Relaxed surfaces of Bi4MgO8 (P-1)

Miller indices refer to the conventional cell with roughly a = 6.3 Å, b = 6.4 Å, c = 6.5 Å, alpha = 110.0°, beta = 112.3°, gamma = 104.8°. A slab's termination, or an adsorbate's site, needn't be the most stable one. Unless it was free, the lattice is the bulk crystal's, which may come from another functional.

A (02-1) slab (32 Bi, 8 Mg and 64 O atoms), relaxed in r2SCAN with the first 42 atoms held:
104
Lattice="10.4231 0 0 -0.1335 12.5229 0 0 0 26.5982" pbc="T T F"
O 3.912 2.166 11.132
O 9.626 5.082 11.134
O 3.845 8.428 11.132
O 9.56 11.344 11.134
Bi 1.348 4.522 11.511
Bi 1.281 10.783 11.511
O 9.024 1.635 12.04
O 3.887 5.02 12.033
O 8.957 7.896 12.04
O 3.82 11.281 12.033
Bi 7.688 5.877 12.216
Bi 7.621 12.139 12.216
O 1.132 0.473 12.399
O 6.418 3.858 12.392
O 1.065 6.735 12.399
O 6.352 10.119 12.392
Bi 3.671 0.971 12.921
Bi 3.604 7.232 12.921
O 5.816 0.41 13.298
O 1.107 3.326 13.3
O 5.749 6.672 13.298
O 1.04 9.588 13.3
Bi 10.317 1.575 13.733
Mg 5.072 4.705 13.733
Bi 10.25 7.836 13.733
Mg 5.005 10.967 13.733
O 4.395 2.739 14.168
O 9.037 6.084 14.166
O 4.328 9 14.168
O 8.97 12.346 14.166
Bi 6.54 2.179 14.545
Bi 6.473 8.44 14.545
O 9.079 2.676 15.067
O 3.726 5.553 15.074
O 9.012 8.938 15.067
O 3.659 11.814 15.074
Bi 2.456 3.534 15.25
Bi 2.39 9.795 15.25
O 1.187 1.514 15.426
O 6.257 4.391 15.433
O 1.12 7.776 15.426
O 6.19 10.653 15.433
O 5.825 5.021 7.068
O 5.758 11.283 7.068
Mg 5.293 3.404 7.844
Bi 0.022 6.174 7.82
Mg 5.226 9.666 7.844
Bi -0.045 12.436 7.82
O 4.631 1.52 7.907
O 4.565 7.781 7.907
O 9.475 4.383 8.034
O 9.408 10.644 8.034
Bi 6.452 0.347 8.156
Bi 6.385 6.609 8.156
O 9.246 1.07 9.015
O 9.179 7.331 9.015
O 3.787 3.949 9.119
O 3.72 10.21 9.119
Bi 2.887 1.943 9.223
Bi 2.82 8.204 9.223
O 6.48 3.065 9.44
O 6.414 9.327 9.44
O 1.282 6.162 9.49
O 1.216 12.423 9.49
Bi 8.978 3.285 9.759
Bi 8.911 9.546 9.759
O 0.725 2.758 10.248
O 6.168 5.85 10.196
O 0.658 9.019 10.248
O 6.101 12.112 10.196
Mg 0.003 0.828 10.717
Bi 5.18 4.034 10.713
Mg -0.063 7.09 10.717
Bi 5.113 10.296 10.713
Bi 8.841 4.761 16.062
Bi 8.774 11.022 16.062
O 0.494 4.299 16.318
O 0.427 10.561 16.318
O 6.233 1.16 16.399
O 6.167 7.422 16.399
Bi 5 5.53 16.8
Bi 4.934 11.792 16.8
Mg 10.267 2.313 16.852
Mg 10.2 8.575 16.852
O 9.183 0.416 17.241
O 9.116 6.678 17.241
O 3.635 3.864 17.29
O 3.568 10.125 17.29
O 8.55 3.191 17.548
O 8.483 9.452 17.548
Bi 1.651 6.187 17.682
Bi 1.584 12.449 17.682
O 3.767 0.526 17.799
O 3.7 6.788 17.799
Bi 7.489 1.279 18.152
O 6.456 5.487 18.208
Bi 7.422 7.54 18.152
O 6.389 11.749 18.208
O 1.269 2.02 18.31
O 1.202 8.282 18.31
Bi 2.821 3.157 19.148
Bi 2.754 9.419 19.148
O 1.799 4.914 19.388
O 1.733 11.176 19.388

A (03-1) slab (24 Bi, 6 Mg and 48 O atoms), relaxed in r2SCAN with the first 31 atoms held:
78
Lattice="6.2618 0 0 2.5097 15.8815 0 0 0 26.3229" pbc="T T F"
O 5.801 2.021 10.999
Bi 5.33 4.617 11.026
O 5.913 6.788 10.987
O 7.122 15.361 11.129
O 6.536 10.176 11.212
Mg 1.611 6.187 11.548
Bi 2.866 14.127 11.548
O 2.947 2.198 11.883
O 4.871 12.894 11.967
O 3.57 5.585 12.108
Bi 4.153 7.756 12.069
O 3.683 10.353 12.096
Bi 4.686 1.071 12.543
O 1.938 7.672 12.991
Bi 7.729 10.268 13.017
O 2.05 12.439 12.978
O 7.011 5.13 13.12
O 2.673 15.827 13.203
Bi 2.755 3.897 13.539
Mg 4.009 11.838 13.539
O 5.346 7.849 13.874
O 4.76 2.664 13.958
O 3.571 0.122 14.087
O 5.968 11.236 14.099
Bi 6.552 13.407 14.06
Bi 7.085 6.722 14.534
Bi 1.356 0.038 15.008
O 1.939 2.209 14.969
O 4.336 13.322 14.982
O 3.147 10.781 15.111
O 2.562 5.596 15.194
O 4.488 12.792 7.303
Bi 4.603 2.775 7.735
Mg 5.634 11.231 7.831
O 6.728 7.051 7.912
O 7.353 10.258 7.93
Bi 2.371 12.5 7.931
O 6.342 1.856 8.278
O 7.674 14.461 8.277
Bi 2.072 5.795 8.522
Bi 5.523 14.343 8.68
O 3.642 1.234 8.773
O 4.303 4.326 9.142
O 4.737 9.96 9.064
Bi 6.809 8.658 9.258
Mg 5.462 0.366 9.429
O 6.151 12.442 9.405
O 3.146 12.472 9.864
Bi 1.71 1.928 10.035
O 2.363 7.326 9.956
O 1.243 4.708 10.11
O 3.669 15.696 10.067
Bi 4.838 11.295 10.656
Mg 3.971 1.565 15.51
Bi 5.134 9.443 15.572
O 7.702 13.45 15.936
O 5.805 5.812 15.993
O 7.054 8.215 15.954
O 5.874 1.107 16.062
Bi 6.569 3.12 16.173
O 3.801 8.066 16.615
Bi 3.307 12.254 16.572
O 3.93 3.611 16.924
Bi 3.806 5.809 16.924
O 3.163 0.769 17.13
O 5.04 11.074 17.252
Mg 6.509 7.028 17.675
Bi 7.6 14.719 17.716
O 2.15 10.922 17.82
O 3.319 13.831 17.846
O 2.135 6.504 18.027
O 1.146 2.865 18.075
Bi 3.073 2.333 18.451
O 4.925 6.221 18.527
Bi 2.752 8.58 18.485
O 6.939 8.783 18.577
O 6.642 13.253 18.747
Bi 6.516 11.151 18.822

A (010) slab (16 Bi, 4 Mg and 32 O atoms), relaxed in r2SCAN with the first 20 atoms held:
52
Lattice="7.129 0 0 -0.3424 10.5254 0 0 0 25.0154" pbc="T T F"
O 3.697 3.673 10.597
O -0.039 8.936 10.597
O 6.482 3.82 10.736
O 2.746 9.082 10.736
O 5.022 0.706 11.511
O 1.286 5.968 11.511
O 1.754 0.832 11.703
O 5.148 6.094 11.703
Bi 3.2 4.964 12.508
Bi 6.765 4.964 12.508
Bi 3.029 10.226 12.508
Bi 6.594 10.226 12.508
O 1.253 3.833 13.313
O 4.646 9.096 13.313
O 5.114 3.959 13.505
O 1.378 9.222 13.505
O 3.654 0.845 14.279
O -0.081 6.108 14.279
O 6.439 0.991 14.418
O 2.704 6.254 14.418
Bi 6.687 5.05 7.363
Bi 6.755 10.32 7.448
O 1.242 4.171 8.146
O 5.232 3.914 8.228
O 1.158 9.176 8.201
O 5.054 9.449 8.222
O 6.379 6.435 8.957
O 0.255 1.124 9.08
O 2.953 1.458 9.131
O 3.52 6.675 9.429
Bi 4.917 2.097 9.742
Bi 1.478 2.936 9.839
Mg 4.898 5.165 9.814
Bi 1.302 7.355 9.763
Mg 1.487 10.425 9.794
Bi 4.851 8.258 9.95
Bi 4.942 6.932 15.065
Bi 1.53 1.729 15.177
Mg 1.178 4.765 15.221
Mg 4.896 10.025 15.201
Bi 5.219 2.567 15.273
Bi 1.363 7.835 15.252
O 6.274 8.515 15.587
O 0.054 3.206 15.885
O 2.752 3.541 15.936
O 3.415 8.755 16.059
O 4.904 0.751 16.788
O 4.74 5.741 16.793
O 1.507 6.014 16.814
O 1.766 0.494 16.869
Bi 3.038 4.87 17.567
Bi 3.107 10.14 17.653

A (11-2) slab (16 Bi, 4 Mg and 32 O atoms), relaxed in r2SCAN with the first 19 atoms held:
52
Lattice="6.4855 0 0 -0.1467 9.9112 0 0 0 26.7863" pbc="T T F"
Mg 1.031 7.448 11.443
Bi 4.274 7.448 11.443
O 6.109 8.942 11.786
Bi 3.277 0.993 11.906
O 2.491 8.746 12.278
O 3.433 3.293 12.575
O 0.395 3.859 12.57
Bi 2.209 4.984 12.983
O 4.022 6.11 13.396
O 0.984 6.675 13.391
O 1.926 1.223 13.688
Bi 1.14 8.976 14.06
O 4.793 1.027 14.179
Bi 0.143 2.521 14.523
Mg 3.386 2.521 14.523
O 1.979 4.015 14.867
Bi 5.486 5.977 14.986
O 4.846 3.819 15.358
O 5.642 8.278 15.656
O 3.391 1.126 7.997
O 6.361 0.915 8.174
Bi 1.643 2.358 8.184
Bi 3.029 8.851 8.26
Mg 4.837 2.299 8.703
O 3.282 3.739 9
Bi 2.125 5.5 8.982
O 3.694 6.819 9.016
O 6.425 3.656 9.103
O 1.303 8.543 9.561
O 4.329 9.191 9.871
Bi 6.477 0.162 10.081
O 1.698 1.425 10.302
O 5.229 1.751 10.669
O 6.067 6.269 10.804
Bi 5.451 4.194 10.938
O 2.359 5.883 11.089
O 2.636 8.569 15.671
Bi 4.377 9.896 16.027
O 6.363 1.153 16.534
O 3.071 1.493 16.531
O 4.21 6.308 16.766
Bi 3.718 4.177 17.421
O 0.625 6.174 17.362
Bi 2.502 7.432 17.573
Mg 5.816 7.711 17.57
O 4.145 8.849 17.946
Bi 1.441 1.149 17.981
O 1.004 8.708 18.199
O 1.685 3.271 18.568
O 5.364 3.905 18.601
O 2.804 5.996 18.987
Bi 0.618 4.92 19.19

A (011) slab (32 Bi, 8 Mg and 64 O atoms), relaxed in r2SCAN:
104
Lattice="10.4546 0 0 -0.9858 12.4847 0 0 0 26.5962" pbc="T T F"
O 6.376 4.694 7.321
Bi -0.912 12.295 7.664
Bi 3.108 10.926 7.809
O 2.269 3 8.036
Bi 3.692 4.699 7.983
O 1.898 9.246 8.17
O 1.29 11.874 8.359
O 8.633 0.027 8.588
O 9.266 4.17 8.581
O 9.239 10.392 8.628
O 4.079 7.12 8.666
O 4.583 0.793 8.753
Mg 2.613 1.266 8.865
Mg 2.051 7.39 8.866
Bi 6.852 10.44 8.853
Bi 7.23 4.095 8.963
O 2.003 5.438 9.113
O 0.539 1.161 9.254
O 4.443 10.194 9.328
O 0.104 7.664 9.419
Bi 0.676 3.591 9.496
O 4.901 3.816 9.493
Bi 0.462 9.715 9.806
O 7.164 2.221 9.976
O 6.695 8.419 10.001
Bi 4.606 8.246 10.304
Bi 5.061 1.885 10.418
Bi 9.325 0.549 10.806
O 2.967 1.801 10.832
Bi 9.076 6.913 10.773
O 2.529 8.05 10.835
O 7.396 4.871 10.873
O 7.009 11.06 10.856
O 9.739 2.828 11.57
O 4.642 6.535 11.635
O 9.288 8.954 11.599
O 5.058 0.153 11.665
Bi 2.368 5.974 11.725
Mg 7.672 2.985 11.839
Mg 7.186 9.176 11.809
Bi 1.724 12.258 11.801
O 0.018 5.728 11.887
O -0.585 11.865 11.918
O 5.572 2.993 12.147
O 5.071 9.357 12.11
Bi 6.142 5.509 12.765
Bi 5.568 11.589 12.788
O 7.765 1.151 12.852
O 7.277 7.376 12.868
O 1.846 3.957 13.099
O 1.34 10.153 13.078
Bi -0.21 3.976 13.249
Bi -0.731 10.204 13.347
O 8.174 4.027 13.518
O 7.668 10.224 13.497
O 2.735 0.545 13.744
O 2.237 6.805 13.728
Bi 3.946 2.591 13.809
Bi 3.372 8.671 13.832
O 3.942 11.188 14.449
O 4.443 4.823 14.486
O 10.099 2.316 14.679
O 9.495 8.452 14.709
Bi 7.79 1.922 14.795
Mg 2.328 5.004 14.787
Mg 1.842 11.195 14.757
O 5.442 1.543 14.931
Bi 7.145 8.206 14.871
O 0.226 5.226 14.997
O 4.871 7.645 14.961
O -0.225 11.352 15.026
O 2.505 3.12 15.74
O 2.118 9.31 15.724
Bi 1.174 1.147 15.79
O 6.984 6.131 15.761
Bi 0.438 7.267 15.823
O 6.547 12.38 15.764
Bi 4.453 12.295 16.178
Bi 4.907 5.935 16.292
O 2.819 5.761 16.595
O 2.35 11.959 16.621
Bi 9.052 4.465 16.79
O 4.613 10.364 17.103
Bi 8.837 10.589 17.1
O 9.41 6.516 17.177
O 9.96 0.535 17.342
O 5.07 3.986 17.268
O 7.511 8.742 17.484
Bi 2.283 10.085 17.634
Mg 7.887 0.43 17.731
Bi 2.662 3.74 17.743
Mg 7.463 6.79 17.73
O 5.916 0.903 17.843
O 5.435 7.06 17.93
O 1.867 1.669 18.008
O 0.275 3.788 17.969
O 0.248 10.01 18.015
O 8.223 2.306 18.237
O 7.616 4.934 18.427
Bi 5.822 9.481 18.613
O 7.245 11.18 18.56
Bi 6.405 3.254 18.787
Bi -0.029 1.885 18.933
O 3.138 9.486 19.275

A (12-2) slab (40 Bi, 10 Mg and 80 O atoms), relaxed in r2SCAN with the first 48 atoms held:
130
Lattice="11.7649 0 0 3.7892 14.005 0 0 0 26.4773" pbc="T T F"
Bi 4.497 5.885 11.21
Bi 6.391 12.887 11.21
O 4.624 0.172 11.324
O 6.519 7.174 11.324
O 11.718 3.658 11.402
O 13.613 10.661 11.402
O 7.315 1.45 11.611
O 9.209 8.452 11.611
O 2.334 5.488 11.819
O 4.229 12.491 11.819
Bi 2.201 3.144 12.037
Bi 4.096 10.146 12.037
O 2.068 0.8 12.255
O 3.963 7.802 12.255
O 8.852 4.838 12.463
O 10.747 11.84 12.463
O 4.449 2.629 12.672
O 6.343 9.632 12.672
O 11.543 6.116 12.75
O 13.437 13.119 12.75
Bi 11.67 0.403 12.864
Bi 13.565 7.405 12.864
Mg 3.948 0.691 13.239
Bi 10.778 4.192 13.239
Mg 5.843 7.693 13.239
Bi 12.672 11.194 13.239
Bi 7.991 0.978 13.613
Bi 9.886 7.981 13.613
O 10.013 2.267 13.727
O 11.908 9.27 13.727
O 5.342 5.754 13.806
O 7.237 12.757 13.806
O 12.704 3.546 14.014
O 14.598 10.548 14.014
O 5.828 0.581 14.222
O 7.723 7.584 14.222
Bi 7.59 5.24 14.44
Bi 9.485 12.242 14.44
O 7.457 2.895 14.659
O 9.352 9.898 14.659
O 2.476 6.934 14.866
O 4.371 13.936 14.866
O 9.838 4.725 15.075
O 11.732 11.728 15.075
O 3.272 1.209 15.154
O 5.167 8.212 15.154
Bi 5.294 2.499 15.267
Bi 7.189 9.501 15.267
O 4.368 4.008 7.383
O 6.612 11.406 7.626
Bi 7.273 13.405 7.568
O 7.843 4.175 7.668
O 9.888 1.636 7.777
O 1.308 2.317 7.795
O 12.082 8.058 7.791
Bi 9.831 3.822 7.875
Bi 4.68 10.438 8.188
Bi 12.513 10.886 8.195
O 8.977 12.562 8.245
Mg 6.118 3.55 8.267
Bi 2.647 3.705 8.318
Bi 0.107 0.37 8.366
Mg 8.352 10.698 8.539
O 3.562 12.122 8.725
O 13.194 5.306 8.834
O 14.203 9.568 8.836
Bi 13.702 7.511 8.879
O 6.05 1.66 8.955
O 8.033 8.774 8.978
O 10.644 10.452 9.136
O 3.812 6.889 9.329
O 6.003 13.821 9.254
Bi 8.701 1.147 9.547
Bi 10.379 8.019 9.504
O 12.509 12.494 9.509
O 10.25 5.814 9.672
O 9.201 3.251 9.87
O 3.411 3.064 10.108
O 5.449 10.098 10.112
O 10.8 0.454 10.17
O 6.126 4.023 10.329
Bi 10.116 12.326 10.416
Bi 8.213 5.134 10.459
O 12.443 7.5 10.501
O 8.212 11.074 10.542
Mg 12.015 5.502 10.734
Mg 14.18 12.484 10.673
Bi 5.444 2.074 10.869
Bi 7.328 9.099 10.893
Bi 4.358 6.287 15.584
Bi 6.241 13.312 15.608
Mg 11.435 9.884 15.744
Mg 9.27 2.902 15.804
O 3.473 4.312 15.935
O 11.007 7.886 15.976
Bi 3.473 10.252 16.019
Bi 1.569 3.06 16.061
O 5.56 11.363 16.148
O 8.862 0.927 16.307
O 6.236 5.288 16.365
O 8.274 12.322 16.369
O 14.25 12.135 16.607
O 13.2 9.572 16.805
Bi 10.96 0.234 16.93
O 10.941 2.892 16.968
Bi 13.072 7.367 16.973
O 7.874 8.497 17.148
O 5.683 1.565 17.223
O 12.807 4.934 17.341
O 3.653 6.612 17.499
O 5.636 13.726 17.522
O 9.247 5.818 17.642
Bi 9.748 7.875 17.598
O 10.256 10.08 17.643
O 8.124 3.264 17.752
Mg 3.333 4.688 17.938
Bi 7.789 1.012 18.112
O 2.708 2.824 18.232
Bi 9.038 11.681 18.159
Mg 5.567 11.836 18.211
Bi 10.937 4.5 18.282
Bi 7.005 4.949 18.289
Bi 13.619 11.564 18.603
O 11.368 7.328 18.686
O 10.377 13.069 18.682
O 13.563 13.75 18.701
O 3.843 11.211 18.809
Bi 4.413 1.981 18.91
O 5.073 3.98 18.851
O 7.317 11.378 19.094

A (100) slab (8 Bi, 2 Mg and 16 O atoms), relaxed in r2SCAN with the first 12 atoms held:
26
Lattice="6.2698 0 0 -2.2598 6.0452 0 0 0 23.596" pbc="T T F"
O 4.037 1.587 10.655
O 0.848 1.558 10.924
Mg -0.699 2.972 10.898
Bi 2.436 2.972 10.898
O 4.025 4.387 10.873
O 0.835 4.358 11.142
Bi 5.697 0.372 12.454
O -0.76 2.55 12.98
O 2.436 3.118 13.068
Bi 0.52 4.459 13.51
O 4.059 0.322 14.041
O -1.397 5.8 13.953
Bi 0.891 3.523 7.473
O 0.846 5.533 7.904
O 6.139 0.317 8.184
Bi 4.335 1.342 8.366
O 2.36 2.886 8.767
O -0.684 3.298 8.804
Bi -0.958 5.703 9.558
Bi 3.979 2.428 14.835
O 0.244 4.586 15.758
Bi 0.919 0.01 16.014
O 5.521 1.295 16.108
Mg 1.867 5.765 16.113
O 2.6 1.202 16.294
O 3.511 4.626 16.364

A (-121) slab (20 Bi, 5 Mg and 40 O atoms), relaxed in r2SCAN:
65
Lattice="7.129 0 0 -3.4151 12.0425 0 0 0 25.5872" pbc="T T F"
Bi 1.584 0.854 7.489
O 5.52 3.455 7.611
Bi 0.209 4.446 7.941
O 3.009 9.12 8.029
O 1.607 2.791 8.188
Bi 3.918 4.684 8.157
Mg 1.851 10.849 8.28
O 3.324 0.085 8.39
O 6.964 0.072 8.496
O 5.284 6.306 8.479
O 0.369 9.433 8.553
O 1.735 6.22 8.662
Bi -2.207 8.666 8.919
Bi 1.652 8.085 9.377
O -0.138 4.39 10.072
O 4.205 4.429 10.246
O -2.089 10.383 10.332
O 2.077 10.53 10.295
Mg -1.406 5.905 10.356
O 3.508 7.821 10.467
Bi -0.199 11.528 10.542
O -0.08 7.62 10.685
Bi 3.568 11.903 10.652
O 1.595 1.05 10.754
O 5.326 1.169 10.922
Bi 1.706 4.063 11.271
Bi 5.323 3.129 11.725
O -1.61 6.029 12.346
O 1.597 5.934 12.394
O 0.46 2.945 12.594
Mg 1.686 1.291 12.794
O 3.295 2.759 12.808
Bi -0.022 7.312 12.794
Bi 3.543 7.312 12.794
O -3.338 11.866 12.779
O -0.503 11.68 12.994
O 1.567 8.595 13.242
O -1.641 8.69 13.193
Bi 1.763 11.495 13.862
Bi -1.75 10.561 14.316
O 5.175 1.412 14.665
O 1.777 1.532 14.833
Bi 3.518 2.721 14.935
O 0.036 7.004 14.902
Bi 0.155 3.096 15.045
O 3.577 6.804 15.12
Mg 1.363 8.719 15.232
O 5.008 4.094 15.293
O 2.046 4.241 15.256
O 2.881 10.195 15.341
O 0.095 10.235 15.515
Bi -1.696 6.539 16.21
Bi 2.163 5.959 16.668
O -1.778 8.404 16.925
O -0.413 5.191 17.034
O 3.537 2.51 17.092
O 1.802 8.318 17.108
O 0.048 2.497 17.198
Mg 5.234 3.775 17.307
Bi 3.167 9.94 17.43
O -1.651 11.834 17.399
O 4.077 5.504 17.558
Bi -0.252 10.178 17.646
O 1.566 11.169 17.976
Bi 1.788 1.728 18.099
